Relaxed structures from a DFT study of interstitial H at the intrinsic stacking fault on (111) in GaN (F-43m)

They can include metastable forms and reference structures, such as a clean host or a free molecule. Learned potentials proposed many of the starting structures, and made any amorphous part.

A guest at one site (Ga96HN96, charge +1), relaxed in r2SCAN:
193
Lattice="9.543 -5.5097 0 0 11.0193 0 0 0 20.7713" pbc="T T T"
H 9.542 4.421 1.518
N 7.956 -2.78 1.942
N 3.207 0.008 1.95
N 6.373 -0.006 1.947
N 1.586 2.729 1.942
N 4.773 2.755 1.95
N -0.001 5.508 1.949
N 3.168 5.503 1.947
N 6.334 5.518 1.95
N 4.769 8.264 1.95
N -0.001 10.885 1.912
N 7.95 2.765 1.956
N 1.591 8.275 1.956
Ga 4.796 -0.924 2.605
Ga 7.957 -0.92 2.601
Ga 3.193 1.839 2.608
Ga 6.357 1.825 2.603
Ga -0.001 1.892 2.616
Ga 1.585 4.59 2.601
Ga 4.746 4.586 2.605
Ga -0.001 7.34 2.612
Ga 3.184 7.335 2.603
Ga 6.348 7.348 2.608
Ga 1.719 -0.945 2.678
Ga 7.822 4.565 2.678
N 7.954 -0.931 4.545
N -0.001 1.805 4.532
N 6.361 1.828 4.549
N 1.587 4.579 4.545
N 3.18 7.338 4.549
N 4.773 -0.926 4.551
N 3.181 1.831 4.55
N 4.768 4.584 4.551
N 7.941 4.583 4.581
N -0.001 7.34 4.552
N 6.361 7.341 4.55
N 1.601 10.093 4.581
Ga 6.363 -1.842 5.208
Ga 1.601 0.915 5.217
Ga 4.772 0.91 5.207
Ga 7.951 0.909 5.204
Ga -0.001 3.665 5.202
Ga 3.178 3.667 5.208
Ga 6.343 3.655 5.226
Ga 1.59 6.418 5.204
Ga 4.77 6.42 5.207
Ga 7.941 6.424 5.217
Ga -0.001 9.169 5.213
Ga 3.199 9.165 5.225
N 6.362 -1.841 7.149
N 4.77 0.913 7.148
N 7.952 0.912 7.145
N -0.001 3.662 7.141
N 3.179 3.668 7.149
N 1.59 6.421 7.145
N 4.772 6.423 7.148
N 1.589 0.915 7.151
N 6.358 3.666 7.159
N 7.953 6.424 7.151
N -0.001 9.177 7.151
N 3.183 9.175 7.159
Ga 7.951 -2.758 7.805
Ga 3.181 -0.005 7.806
Ga 6.361 -0.004 7.803
Ga 4.767 2.748 7.808
Ga 7.952 2.747 7.805
Ga 1.59 2.752 7.805
Ga -0.001 5.503 7.799
Ga 3.181 5.505 7.803
Ga 6.36 5.505 7.806
Ga 1.59 8.257 7.805
Ga 4.775 8.258 7.808
Ga -0.001 11.014 7.806
N 7.952 -2.756 9.746
N 3.18 -0.002 9.747
N 6.361 -0.002 9.745
N 1.589 2.754 9.746
N 4.77 2.752 9.748
N 7.952 2.752 9.746
N -0.001 5.506 9.741
N 3.181 5.508 9.745
N 6.362 5.508 9.747
N 1.589 8.262 9.746
N 4.772 8.262 9.748
N -0.001 11.017 9.746
Ga 6.362 -1.837 10.395
Ga 1.59 0.917 10.394
Ga 4.771 0.916 10.395
Ga 7.952 0.916 10.393
Ga -0.001 3.672 10.394
Ga 3.18 3.672 10.395
Ga 6.362 3.671 10.393
Ga 1.589 6.425 10.393
Ga 4.771 6.426 10.395
Ga 7.952 6.427 10.394
Ga -0.001 9.181 10.394
Ga 3.18 9.181 10.393
N 7.952 -4.589 12.339
N 3.179 -1.835 12.338
N 6.361 -1.834 12.34
N 1.59 0.921 12.339
N 4.771 0.92 12.34
N 7.952 0.919 12.339
N -0.001 3.675 12.339
N 3.181 3.675 12.34
N 6.362 3.675 12.338
N 1.589 6.429 12.339
N 4.77 6.429 12.34
N -0.001 9.184 12.339
Ga 4.769 -2.752 12.98
Ga 7.951 -2.752 12.981
Ga -0.001 0.002 12.98
Ga 3.18 0.002 12.981
Ga 6.362 0.002 12.982
Ga 1.59 2.758 12.981
Ga 4.772 2.758 12.98
Ga 7.952 2.756 12.981
Ga -0.001 5.511 12.982
Ga 3.18 5.512 12.982
Ga 6.361 5.512 12.981
Ga 1.589 8.266 12.981
N 4.768 -2.748 14.93
N 7.951 -2.749 14.932
N -0.001 0.005 14.932
N 3.18 0.006 14.932
N 6.361 0.006 14.933
N 1.591 2.761 14.932
N 4.774 2.762 14.93
N 7.952 2.759 14.932
N -0.001 5.514 14.934
N 3.18 5.515 14.933
N 6.362 5.516 14.932
N 1.589 8.269 14.932
Ga 6.357 -3.665 15.567
Ga 1.59 -0.914 15.57
Ga 4.77 -0.912 15.573
Ga 7.951 -0.912 15.575
Ga -0.001 1.844 15.568
Ga 3.184 1.845 15.567
Ga 6.362 1.842 15.574
Ga 1.59 4.597 15.575
Ga 4.771 4.598 15.573
Ga 7.951 4.596 15.57
Ga -0.001 7.35 15.572
Ga 3.179 7.352 15.574
N 6.352 -3.659 17.521
N 1.59 -0.91 17.527
N 4.769 -0.908 17.528
N 7.951 -0.91 17.53
N -0.001 1.846 17.525
N 6.363 1.846 17.529
N 3.189 1.85 17.521
N 1.59 4.6 17.53
N 4.772 4.602 17.528
N 7.952 4.6 17.527
N -0.001 7.353 17.529
N 3.178 7.355 17.529
Ga 7.939 -4.575 18.138
Ga 1.603 0.934 18.138
Ga 3.182 -1.828 18.166
Ga 6.359 -1.825 18.166
Ga 4.774 0.928 18.168
Ga 7.951 0.927 18.169
Ga -0.001 3.684 18.166
Ga 3.183 3.685 18.166
Ga 6.36 3.682 18.166
Ga 1.59 6.436 18.169
Ga 4.767 6.437 18.168
Ga -0.001 9.186 18.156
N 7.93 -4.566 20.104
N 3.182 -1.826 20.124
N 6.358 -1.824 20.124
N 1.611 0.944 20.104
N 4.772 0.928 20.125
N 7.953 0.932 20.126
N -0.001 3.684 20.124
N 3.183 3.685 20.124
N 6.359 3.684 20.124
N 1.588 6.442 20.126
N 4.769 6.438 20.125
N -0.001 9.207 20.129
Ga -0.001 0.068 20.61
Ga 4.772 -2.747 20.768
Ga 7.947 -2.733 20.756
Ga 3.19 0.005 20.764
Ga 6.362 0.011 20.765
Ga 1.595 2.776 20.756
Ga 4.77 2.763 20.768
Ga 7.941 2.764 20.763
Ga -0.001 5.522 20.767
Ga 3.179 5.52 20.765
Ga 6.352 5.515 20.764
Ga 1.601 8.274 20.763

A guest at one site (Ga96HN96, charge +1), relaxed in r2SCAN:
193
Lattice="9.543 -5.5097 0 0 11.0193 0 0 0 20.7713" pbc="T T T"
Ga 4.773 -2.755 0.009
Ga 7.952 -2.756 0.009
Ga 3.181 -0.013 0.006
Ga 6.37 -0.005 0.015
Ga 1.58 2.76 0.006
Ga 4.782 2.76 0.006
Ga 7.953 2.753 0.009
Ga 0.001 5.51 0.009
Ga 3.181 5.519 0.015
Ga 6.361 5.51 0.009
Ga 9.534 5.504 0.015
Ga 1.589 8.264 0.009
N 3.181 0 1.945
N 1.591 2.754 1.945
N 4.771 2.754 1.945
N 4.771 -2.755 1.951
N 7.953 -2.755 1.951
N 0 0 1.953
N 6.362 0 1.953
N 7.952 2.754 1.951
N 0 5.509 1.951
N 3.181 5.509 1.953
N 6.362 5.509 1.951
N 1.591 8.264 1.951
Ga 6.362 -3.674 2.604
Ga 1.591 -0.919 2.604
Ga 4.771 -0.919 2.604
Ga 7.954 -0.919 2.605
Ga -0.001 1.837 2.604
Ga 3.181 1.836 2.601
Ga 6.362 1.837 2.604
Ga 1.59 4.591 2.604
Ga 4.772 4.591 2.604
Ga 7.951 4.59 2.605
Ga 0 7.346 2.604
Ga 3.181 7.347 2.605
N 6.362 -3.674 4.549
N 1.591 -0.918 4.548
N 4.771 -0.918 4.548
N 7.952 -0.919 4.55
N 0.001 1.836 4.548
N 3.181 1.836 4.545
N 6.361 1.836 4.548
N 1.59 4.59 4.548
N 4.771 4.59 4.548
N 7.953 4.591 4.55
N 0 7.346 4.549
N 3.181 7.346 4.55
Ga 7.953 -4.592 5.198
Ga 3.181 -1.837 5.199
Ga 6.362 -1.837 5.198
Ga 1.591 0.918 5.198
Ga 4.771 0.918 5.198
Ga 7.952 0.918 5.198
Ga 0 3.673 5.199
Ga 3.181 3.672 5.198
Ga 6.362 3.673 5.199
Ga 1.59 6.427 5.198
Ga 4.772 6.427 5.198
Ga 0 9.182 5.198
N 7.953 -4.592 7.146
N 3.181 -1.836 7.146
N 6.362 -1.837 7.146
N 1.591 0.918 7.146
N 4.771 0.918 7.146
N 7.952 0.918 7.146
N 0 3.672 7.146
N 3.181 3.672 7.146
N 6.361 3.672 7.146
N 1.59 6.427 7.146
N 4.771 6.427 7.146
N 0 9.183 7.146
Ga 4.771 -2.755 7.792
Ga 7.953 -2.755 7.792
Ga 0.001 0 7.792
Ga 3.181 0 7.794
Ga 6.361 0 7.792
Ga 1.591 2.754 7.794
Ga 4.771 2.754 7.794
Ga 7.952 2.755 7.792
Ga 0 5.509 7.792
Ga 3.181 5.508 7.792
Ga 6.362 5.509 7.792
Ga 1.591 8.264 7.792
N 4.771 -2.755 9.742
N 7.953 -2.755 9.742
N 0.002 0 9.743
N 3.181 0 9.745
N 6.36 0 9.743
N 1.591 2.754 9.745
N 4.771 2.754 9.745
N 7.952 2.755 9.742
N 0 5.508 9.742
N 3.181 5.507 9.743
N 6.362 5.508 9.742
N 1.591 8.264 9.742
Ga 7.953 -4.592 10.38
Ga 3.181 -1.836 10.383
Ga 6.362 -1.837 10.38
Ga 1.591 0.918 10.385
Ga 4.771 0.918 10.385
Ga 7.952 0.918 10.38
Ga 0.001 3.672 10.383
Ga 3.181 3.672 10.385
Ga 6.361 3.672 10.383
Ga 1.59 6.427 10.38
Ga 4.771 6.427 10.38
Ga 0 9.182 10.38
N 7.953 -4.592 12.333
N 3.181 -1.834 12.34
N 6.362 -1.837 12.333
N 1.592 0.918 12.343
N 4.77 0.918 12.343
N 7.952 0.918 12.333
N 0.002 3.671 12.34
N 3.181 3.671 12.343
N 6.359 3.671 12.34
N 1.591 6.427 12.333
N 4.771 6.427 12.333
N 0 9.183 12.333
Ga 7.95 -2.756 12.969
Ga 3.181 -0.002 12.972
Ga 6.365 -0.002 12.97
Ga 1.589 2.755 12.972
Ga 4.773 2.755 12.972
Ga 7.955 2.754 12.969
Ga -0.001 5.511 12.969
Ga 3.181 5.513 12.97
Ga 6.363 5.511 12.969
Ga 9.54 5.507 12.97
Ga 1.589 8.262 12.969
Ga 4.773 8.262 12.969
N 7.951 -2.754 14.923
N 6.363 -0.001 14.927
N 9.541 0 14.923
N 7.954 2.756 14.923
N 3.181 5.511 14.927
N 6.364 5.51 14.923
N 9.542 5.508 14.927
N 1.591 8.262 14.923
N 4.771 8.262 14.923
N 3.181 0.003 14.956
N 1.594 2.752 14.956
N 4.768 2.752 14.956
Ga 3.181 1.836 15.502
Ga 6.362 -3.674 15.566
Ga 9.527 -3.678 15.565
Ga 4.783 -0.931 15.565
Ga 7.954 -0.92 15.57
Ga 6.378 1.831 15.565
Ga 1.586 4.607 15.565
Ga 4.776 4.607 15.565
Ga 7.95 4.59 15.57
Ga 0 7.346 15.565
Ga 3.181 7.348 15.57
Ga 1.578 10.089 15.565
N 6.362 -3.674 17.517
N 9.514 -3.669 17.515
N 4.782 -0.946 17.515
N 7.955 -0.92 17.522
N 6.39 1.84 17.515
N 1.573 4.614 17.515
N 4.789 4.614 17.515
N 7.95 4.589 17.522
N 0 7.346 17.517
N 3.181 7.349 17.522
N 1.58 10.074 17.515
N 3.181 1.836 17.677
Ga 6.38 -1.854 18.179
Ga 9.539 -1.835 18.179
Ga 1.457 0.841 18.172
Ga 4.905 0.841 18.172
Ga 7.976 0.91 18.179
Ga 6.366 3.675 18.179
Ga 9.524 3.656 18.179
Ga 3.181 3.827 18.172
Ga 7.928 6.42 18.179
Ga 1.585 6.452 18.179
Ga 4.777 6.452 18.179
Ga 3.181 9.177 18.179
H 3.181 1.836 18.709
N 6.363 -1.838 20.123
N 9.541 -1.836 20.12
N 1.587 0.916 20.11
N 4.774 0.916 20.11
N 7.953 0.917 20.123
N 3.181 3.676 20.11
N 6.364 3.674 20.12
N 1.59 6.428 20.123
N 4.771 6.428 20.123
N 7.952 6.427 20.123
N -0.001 9.182 20.123
N 3.181 9.18 20.12

A guest at one site (Ga96HN96, charge +1), relaxed in r2SCAN:
193
Lattice="9.543 -5.5097 0 0 11.0193 0 0 0 20.7713" pbc="T T T"
Ga 7.957 -2.76 -0.001
Ga 6.368 -0.006 0.001
Ga 7.959 2.749 0
Ga 0.005 5.503 0.001
Ga 3.187 5.502 0
Ga 6.368 5.504 0.001
Ga 4.777 8.258 0.001
N 4.788 2.752 1.947
N 1.599 8.247 1.947
N 7.958 -2.761 1.955
N 3.19 -0.008 1.951
N 6.37 -0.007 1.956
N 1.598 2.747 1.953
N 7.963 2.748 1.954
N 0.007 5.5 1.955
N 3.19 5.5 1.954
N 6.371 5.504 1.955
N 4.779 8.256 1.956
N 0.008 11.012 1.953
Ga 4.781 -0.927 2.592
Ga 7.96 -0.925 2.595
Ga 0.003 1.832 2.583
Ga 3.202 1.837 2.565
Ga 6.374 1.83 2.593
Ga 1.599 4.585 2.593
Ga 4.782 4.586 2.594
Ga 7.96 4.583 2.593
Ga 0.007 7.335 2.594
Ga 3.19 7.335 2.593
Ga 6.369 7.339 2.595
Ga 1.598 10.079 2.565
N 3.214 1.839 4.53
N 1.602 10.067 4.53
N 6.375 -3.682 4.553
N 4.782 -0.927 4.551
N 7.964 -0.93 4.553
N 0.021 1.821 4.555
N 6.374 1.83 4.55
N 1.601 4.584 4.55
N 4.782 4.584 4.551
N 7.961 4.581 4.55
N 0.009 7.337 4.551
N 3.19 7.334 4.55
Ga 1.649 0.882 5.038
Ga 6.374 -1.846 5.194
Ga 4.793 0.909 5.182
Ga 7.961 0.909 5.191
Ga 0.014 3.675 5.19
Ga 3.191 3.675 5.189
Ga 6.369 3.666 5.194
Ga 1.598 6.421 5.194
Ga 4.782 6.421 5.191
Ga 7.956 6.411 5.19
Ga 0 9.169 5.189
Ga 3.197 9.164 5.182
H 0.644 1.462 6.725
N 3.161 -1.824 7.139
N 6.362 -1.84 7.147
N 4.748 0.925 7.139
N 7.941 0.908 7.144
N 1.475 0.982 7.106
N 9.537 3.642 7.145
N 3.202 3.69 7.145
N 6.364 3.673 7.148
N 1.589 6.422 7.148
N 4.772 6.439 7.144
N 0.01 3.665 7.154
N 7.962 6.419 7.154
Ga 4.773 -2.752 7.8
Ga 7.948 -2.755 7.814
Ga 3.23 -0.031 7.813
Ga 6.358 -0.007 7.8
Ga 9.534 0.005 7.802
Ga 7.937 2.732 7.803
Ga 4.78 2.764 7.806
Ga 3.19 5.53 7.803
Ga 6.35 5.511 7.802
Ga 1.584 8.249 7.806
Ga 1.634 2.878 7.876
Ga 9.456 5.406 7.876
N 4.762 -2.748 9.742
N 3.156 0.011 9.725
N 6.349 0.001 9.742
N 9.536 0 9.746
N 4.767 2.757 9.747
N 7.947 2.752 9.747
N 3.178 5.511 9.747
N 6.356 5.512 9.746
N 1.584 8.262 9.747
N 7.948 -2.755 9.753
N 1.592 2.766 9.778
N 9.531 5.498 9.778
Ga 6.353 -1.834 10.401
Ga 9.528 -1.828 10.416
Ga 1.577 0.923 10.41
Ga 4.766 0.925 10.4
Ga 7.943 0.916 10.401
Ga 3.193 3.685 10.423
Ga 6.36 3.675 10.403
Ga 9.536 3.652 10.423
Ga 1.585 6.424 10.403
Ga 4.766 6.433 10.401
Ga 7.935 6.432 10.416
Ga 3.17 9.18 10.4
N 3.176 -1.834 12.338
N 6.358 -1.837 12.342
N 1.585 0.918 12.344
N 4.764 0.917 12.338
N 7.947 0.916 12.342
N 6.359 3.672 12.344
N 1.587 6.426 12.344
N 4.768 6.429 12.342
N 9.538 -1.836 12.351
N 3.181 3.674 12.354
N 9.539 3.668 12.354
N 7.947 6.428 12.351
Ga 7.947 -2.754 12.999
Ga 3.176 0 12.996
Ga 6.357 -0.002 12.992
Ga 9.538 0.001 12.997
Ga 1.587 2.756 12.998
Ga 4.771 2.753 12.998
Ga 7.946 2.751 12.999
Ga 3.179 5.512 12.999
Ga 6.356 5.508 12.997
Ga 9.538 5.507 12.998
Ga 1.589 8.262 12.998
Ga 4.768 8.265 12.992
N 7.95 -2.757 14.941
N 3.18 -0.002 14.938
N 6.36 -0.002 14.936
N 9.542 -0.002 14.94
N 1.589 2.752 14.94
N 4.772 2.751 14.94
N 7.951 2.752 14.941
N 3.18 5.508 14.941
N 6.36 5.507 14.94
N 1.591 8.262 14.94
N 4.77 8.263 14.936
N -0.001 11.017 14.94
Ga 9.542 -3.675 15.589
Ga 4.771 -0.921 15.587
Ga 7.951 -0.92 15.588
Ga 3.18 1.834 15.588
Ga 6.362 1.833 15.589
Ga 1.59 4.589 15.588
Ga 4.771 4.588 15.589
Ga 7.951 4.589 15.588
Ga 0 7.344 15.589
Ga 3.181 7.344 15.589
Ga 6.36 7.344 15.588
Ga 1.59 10.098 15.588
N 4.774 -0.923 17.534
N 7.954 -0.922 17.535
N 0.002 1.832 17.535
N 3.183 1.832 17.535
N 6.365 1.832 17.536
N 1.592 4.586 17.534
N 4.774 4.587 17.535
N 7.955 4.588 17.534
N 0.003 7.342 17.535
N 3.184 7.341 17.536
N 6.363 7.342 17.535
N 1.593 10.097 17.535
Ga 6.364 -1.841 18.18
Ga 1.593 0.914 18.178
Ga 4.775 0.914 18.179
Ga 7.955 0.914 18.181
Ga 0.002 3.669 18.179
Ga 3.183 3.668 18.179
Ga 6.366 3.669 18.178
Ga 1.593 6.422 18.178
Ga 4.774 6.423 18.181
Ga 7.954 6.424 18.179
Ga 0.003 9.179 18.179
Ga 3.184 9.178 18.179
N 6.366 -1.842 20.131
N 1.596 0.912 20.13
N 4.778 0.913 20.129
N 7.958 0.912 20.132
N 0.004 3.667 20.13
N 3.187 3.666 20.13
N 6.37 3.669 20.129
N 1.596 6.418 20.129
N 4.777 6.422 20.132
N 7.957 6.423 20.13
N 0.006 9.177 20.13
N 3.186 9.176 20.129
Ga 3.188 -0.007 20.766
Ga 1.595 2.749 20.768
Ga 4.781 2.751 20.765
Ga 1.596 8.254 20.765
Ga 0.004 11.014 20.768

A guest at one site (Ga96HN96, charge +1), relaxed in r2SCAN:
193
Lattice="9.543 -5.5097 0 0 11.0193 0 0 0 20.7713" pbc="T T T"
Ga 4.773 -2.754 0.001
Ga 7.956 -2.755 0.007
Ga 0 0.001 0.007
Ga 3.182 0.001 0.007
Ga 6.364 0.001 0.001
Ga 1.591 2.757 0.007
Ga 4.769 2.755 0.007
Ga 7.952 2.756 0.001
Ga 0.001 5.513 0.001
Ga 3.182 5.513 0.001
Ga 6.361 5.51 0.001
Ga 1.591 8.269 0.007
N 4.771 -2.753 1.95
N 7.956 -2.755 1.958
N 0.001 0.002 1.958
N 3.181 0.002 1.958
N 6.362 0.002 1.95
N 1.591 2.756 1.958
N 4.769 2.755 1.958
N 7.954 2.756 1.95
N 0 5.511 1.95
N 3.182 5.51 1.95
N 6.363 5.512 1.95
N 1.591 8.269 1.958
Ga 6.36 -3.671 2.589
Ga 1.591 -0.914 2.598
Ga 4.774 -0.918 2.59
Ga 7.951 -0.915 2.589
Ga 0.003 1.837 2.598
Ga 3.179 1.837 2.598
Ga 6.365 1.839 2.589
Ga 1.591 4.595 2.59
Ga 4.774 4.594 2.589
Ga 7.951 4.592 2.59
Ga 0 7.345 2.589
Ga 3.182 7.345 2.589
N 6.357 -3.667 4.541
N 4.772 -0.916 4.544
N 7.946 -0.914 4.541
N 6.369 1.843 4.541
N 1.591 4.592 4.544
N 4.779 4.596 4.541
N 7.954 4.593 4.544
N 0.001 7.34 4.541
N 3.181 7.34 4.541
N 1.591 -0.913 4.559
N 0.004 1.836 4.559
N 3.179 1.836 4.559
Ga 6.361 -1.834 5.187
Ga 9.535 -1.826 5.17
Ga 1.591 0.92 5.196
Ga 4.785 0.923 5.169
Ga 7.953 0.92 5.186
Ga 3.191 3.684 5.17
Ga 6.365 3.676 5.187
Ga 9.54 3.662 5.17
Ga 1.591 6.427 5.187
Ga 4.772 6.429 5.186
Ga 7.941 6.433 5.169
Ga 3.185 9.172 5.17
N 6.362 -1.835 7.142
N 9.524 -1.817 7.122
N 4.797 0.928 7.122
N 7.953 0.92 7.14
N 9.538 3.649 7.122
N 3.201 3.693 7.122
N 6.363 3.675 7.142
N 1.591 6.429 7.142
N 4.772 6.43 7.14
N 7.928 6.437 7.122
N 3.188 9.159 7.122
N 1.591 0.92 7.216
Ga 3.256 -0.041 7.708
Ga 1.591 2.842 7.709
Ga 9.47 5.469 7.709
Ga 7.949 -2.751 7.786
Ga 6.376 -0.002 7.791
Ga 9.54 0.014 7.791
Ga 7.944 2.747 7.791
Ga 4.776 2.759 7.786
Ga 3.185 5.524 7.791
Ga 6.35 5.508 7.791
Ga 1.591 8.261 7.786
Ga 4.782 8.256 7.791
N 4.771 -2.752 9.741
N 7.957 -2.755 9.737
N 3.217 -0.019 9.689
N 6.362 0.002 9.741
Ga 1.591 0.92 9.704
N 1.591 2.797 9.689
N 4.769 2.754 9.737
N 7.954 2.757 9.741
N 0.001 5.51 9.741
N 3.181 5.51 9.741
N 6.364 5.512 9.741
N 9.508 5.491 9.689
N 1.591 8.27 9.737
Ga 7.944 -4.583 10.394
Ga 6.362 -1.835 10.39
Ga 9.534 -1.831 10.394
Ga 4.781 0.926 10.394
Ga 7.953 0.92 10.391
Ga 3.191 3.679 10.394
Ga 6.363 3.675 10.39
Ga 1.591 6.428 10.39
Ga 4.772 6.429 10.391
Ga 0.002 9.174 10.394
Ga 3.18 9.173 10.394
H 1.588 0.918 11.602
N 7.956 -4.594 12.338
N 3.184 -1.83 12.338
N 6.368 -1.838 12.336
N 4.769 0.915 12.338
N 7.953 0.92 12.336
N 0.006 3.674 12.338
N 3.176 3.674 12.338
N 6.357 3.672 12.336
N 9.541 3.679 12.338
N 1.591 6.435 12.336
N 4.772 6.429 12.336
N 1.591 0.919 12.61
Ga 4.78 -2.758 12.99
Ga 7.955 -2.755 12.992
Ga 6.37 -0.003 12.99
Ga 4.77 2.755 12.992
Ga 7.945 2.752 12.99
Ga 0.001 5.52 12.99
Ga 3.181 5.52 12.99
Ga 6.355 5.507 12.99
Ga 1.591 8.268 12.993
Ga 3.239 -0.032 13.057
Ga 1.591 2.823 13.057
Ga 9.485 5.477 13.057
N 4.775 -2.754 14.935
N 7.956 -2.755 14.935
N 6.364 -0.001 14.935
N 4.769 2.754 14.935
N 7.95 2.756 14.935
N 0.002 5.514 14.935
N 3.18 5.514 14.935
N 6.361 5.508 14.935
N 1.591 8.27 14.935
N 3.195 -0.006 14.979
N 1.591 2.771 14.979
N 9.53 5.503 14.979
Ga 6.364 -3.675 15.588
Ga 9.539 -3.669 15.608
Ga 4.787 -0.926 15.61
Ga 7.956 -0.917 15.588
Ga 3.186 1.84 15.608
Ga 6.361 1.835 15.588
Ga 9.542 1.841 15.588
Ga 1.591 4.61 15.61
Ga 4.768 4.593 15.588
Ga 7.938 4.584 15.61
Ga 3.183 7.351 15.588
Ga 1.591 10.098 15.608
N 6.364 -3.673 17.532
N 1.591 -0.918 17.547
N 4.779 -0.921 17.548
N 7.955 -0.918 17.532
N 0 1.839 17.547
N 3.182 1.839 17.547
N 6.361 1.836 17.532
N 1.591 4.601 17.548
N 4.769 4.592 17.532
N 7.946 4.589 17.548
N 0 7.35 17.532
N 3.182 7.35 17.532
Ga 7.951 -4.592 18.189
Ga 3.184 -1.836 18.189
Ga 6.369 -1.839 18.187
Ga 1.591 0.92 18.192
Ga 4.774 0.918 18.189
Ga 7.953 0.92 18.179
Ga 0.001 3.677 18.189
Ga 3.181 3.677 18.189
Ga 6.356 3.671 18.187
Ga 9.541 3.674 18.189
Ga 1.591 6.437 18.187
Ga 4.772 6.429 18.179
N 7.953 -4.591 20.134
N 3.182 -1.835 20.134
N 6.366 -1.837 20.133
N 1.591 0.92 20.137
N 4.772 0.919 20.134
N 7.953 0.92 20.127
N 0.001 3.675 20.134
N 3.181 3.675 20.134
N 6.359 3.672 20.133
N 1.591 6.434 20.133
N 4.772 6.429 20.127
N 0 9.185 20.134
